Relaxed structures: Ba2N2At

Films of Ba2N2At with (010) faces were cut to different thicknesses. Each has the bulk's composition, and bare surfaces. Indices refer to the conventional cell of the ordered crystal (C2/c). The in-plane lattice was held at the bulk's, and all atoms relaxed.

Ba2N2At (C2/c), relaxed in PBEsol:
{"group": "C2/c", "cell": {"a": 16.902, "b": 4.406, "c": 7.32, "beta": 100.18}, "sites": [["At", "4e", 0, 0.2876, 0.75], ["Ba", "8f", 0.1584, 0.2058, 0.1548], ["N", "8f", 0.2295, 0.3603, 0.5244]]}

The (010) surface of Ba2N2At (C2/c), 4.4 Å film, relaxed in r2SCAN:
20
Lattice="7.449 -0.0232 0 -3.0532 16.9142 0 0 0 16.1858" pbc="T T F"
At 1.861 -0.007 6.619
At 4.058 8.439 6.683
Ba 4.897 2.581 6.95
N 6.499 4.65 6.913
N 1.618 12.228 6.913
Ba 3.22 14.297 6.95
Ba 1.362 5.73 7.174
Ba -0.694 11.171 7.174
N -0.418 3.918 7.828
N 1.086 12.983 7.828
N 3.306 3.907 8.358
N 4.811 12.971 8.358
Ba 5.086 5.718 9.012
Ba 3.031 11.159 9.012
Ba 1.172 2.592 9.236
Ba -0.504 14.309 9.236
N 2.775 4.661 9.273
N -2.107 12.24 9.273
At 0.334 8.45 9.503
At 5.585 -0.018 9.566

The (010) surface of Ba2N2At (C2/c), 4.4 Å film, relaxed in PBEsol:
20
Lattice="7.3204 -0.009 0 -2.969 16.6392 0 0 0 16.1858" pbc="T T F"
At 1.828 -0.003 6.689
At 4.004 8.312 6.741
N 6.376 4.588 6.91
N 1.632 12.036 6.91
Ba 4.789 2.52 6.956
Ba 3.219 14.104 6.956
Ba 1.357 5.645 7.19
Ba -0.669 10.988 7.19
N -0.415 3.841 7.819
N 1.103 12.792 7.819
N 3.245 3.837 8.367
N 4.763 12.788 8.367
Ba 5.017 5.641 8.996
Ba 2.992 10.984 8.996
Ba 1.129 2.525 9.23
Ba -0.441 14.108 9.23
N 2.716 4.593 9.276
N -2.028 12.041 9.276
At 0.344 8.317 9.445
At 5.489 -0.008 9.496

The (010) surface of Ba2N2At (C2/c), 6.6 Å film, relaxed in r2SCAN:
30
Lattice="7.449 -0.0232 0 -3.0532 16.9142 0 0 0 18.3898" pbc="T T F"
At 4.058 8.439 6.413
At 1.86 -0.007 6.591
N 6.449 4.69 6.896
N 1.666 12.187 6.896
Ba 4.644 2.703 6.992
Ba 3.471 14.174 6.992
Ba 1.493 5.579 7.328
Ba -0.827 11.321 7.328
N -0.475 3.878 7.682
N 1.141 13.022 7.682
N 3.258 3.843 8.708
N 4.858 13.034 8.708
Ba 5.059 5.931 9.024
Ba 3.057 10.946 9.024
At 5.584 -0.019 9.199
At 0.333 8.45 9.191
Ba 0.859 2.501 9.366
Ba -0.192 14.4 9.366
N 2.66 4.589 9.682
N -1.993 12.311 9.682
N 6.392 4.554 10.708
N 1.723 12.323 10.708
Ba 4.424 2.852 11.062
Ba 3.691 14.025 11.062
Ba 1.273 5.729 11.398
Ba -0.607 11.171 11.398
N -0.532 3.742 11.494
N 1.198 13.158 11.494
At 4.058 8.439 11.799
At 1.86 -0.007 11.977

The (010) surface of Ba2N2At (C2/c), 6.6 Å film, relaxed in PBEsol:
30
Lattice="7.3204 -0.009 0 -2.969 16.6392 0 0 0 18.3898" pbc="T T F"
At 4.003 8.312 6.445
At 1.828 -0.003 6.702
N 6.341 4.625 6.907
N 1.666 11.999 6.908
Ba 4.567 2.629 7.033
Ba 3.439 13.994 7.033
Ba 1.498 5.502 7.339
Ba -0.812 11.131 7.339
N -0.45 3.816 7.705
N 1.137 12.816 7.705
N 3.208 3.781 8.716
N 4.799 12.843 8.716
Ba 4.999 5.853 9.002
Ba 3.008 10.77 9.002
At 5.488 -0.008 9.225
At 0.343 8.316 9.165
Ba 0.832 2.455 9.388
Ba -0.146 14.177 9.388
N 2.623 4.527 9.674
N -1.937 12.105 9.673
N 6.281 4.492 10.685
N 1.725 12.131 10.685
Ba 4.333 2.807 11.05
Ba 3.674 13.817 11.05
Ba 1.264 5.679 11.357
Ba -0.577 10.953 11.357
N -0.51 3.683 11.482
N 1.196 12.949 11.482
At 4.003 8.312 11.688
At 1.828 -0.003 11.945

The (010) surface of Ba2N2At (C2/c), 8.8 Å film, relaxed in r2SCAN:
40
Lattice="7.449 -0.0232 0 -3.0532 16.9142 0 0 0 20.5938" pbc="T T F"
At 4.057 8.438 6.5
At 1.859 -0.007 6.625
N 6.482 4.653 6.77
N 1.632 12.223 6.77
Ba 4.555 2.704 6.949
Ba 3.558 14.172 6.949
Ba 1.548 5.628 7.293
Ba -0.884 11.271 7.293
N -0.524 3.936 7.652
N 1.188 12.963 7.652
N 3.23 3.891 8.659
N 4.883 12.985 8.659
At 5.583 -0.019 8.981
Ba 5.113 5.852 9.13
At 0.332 8.45 9.102
Ba 3 11.024 9.13
Ba 0.751 2.71 9.509
Ba -0.086 14.19 9.509
N 2.66 4.67 9.616
N -1.996 12.23 9.616
N 6.385 4.658 10.977
N 1.729 12.218 10.977
Ba 4.475 2.698 11.085
Ba 3.638 14.178 11.085
Ba 1.389 5.864 11.463
At 4.057 8.438 11.491
Ba -0.724 11.035 11.463
At 1.859 -0.007 11.613
N -0.494 3.903 11.935
N 1.159 12.996 11.935
N 3.201 3.924 12.941
N 4.913 12.952 12.941
Ba 5.273 5.617 13.3
Ba 2.841 11.259 13.3
Ba 0.831 2.716 13.645
Ba -0.166 14.184 13.645
N 2.757 4.664 13.824
N -2.093 12.235 13.824
At 5.583 -0.019 13.969
At 0.332 8.45 14.094

The (010) surface of Ba2N2At (C2/c), 8.8 Å film, relaxed in PBEsol:
40
Lattice="7.3204 -0.009 0 -2.969 16.6392 0 0 0 20.5938" pbc="T T F"
At 4.002 8.311 6.57
At 1.827 -0.004 6.785
N 6.358 4.607 6.828
N 1.647 12.015 6.828
Ba 4.479 2.652 6.989
Ba 3.526 13.971 6.989
Ba 1.519 5.564 7.352
Ba -0.834 11.068 7.352
N -0.509 3.864 7.701
N 1.193 12.767 7.701
N 3.178 3.825 8.696
N 4.827 12.797 8.696
At 5.487 -0.008 8.978
Ba 5.047 5.784 9.125
Ba 2.958 10.839 9.125
At 0.342 8.316 9.156
Ba 0.734 2.635 9.519
Ba -0.049 13.997 9.519
N 2.625 4.592 9.643
N -1.941 12.039 9.643
N 6.286 4.588 10.951
N 1.719 12.035 10.951
Ba 4.394 2.63 11.075
Ba 3.611 13.992 11.075
At 4.003 8.311 11.437
Ba 1.387 5.788 11.469
Ba -0.702 10.843 11.469
At 1.827 -0.004 11.616
N -0.482 3.83 11.898
N 1.167 12.802 11.898
N 3.151 3.86 12.893
N 4.854 12.763 12.893
Ba 5.179 5.559 13.242
Ba 2.826 11.064 13.242
Ba 0.819 2.656 13.604
Ba -0.134 13.975 13.604
At 5.487 -0.008 13.808
N 2.698 4.612 13.765
N -2.013 12.02 13.765
At 0.342 8.316 14.023
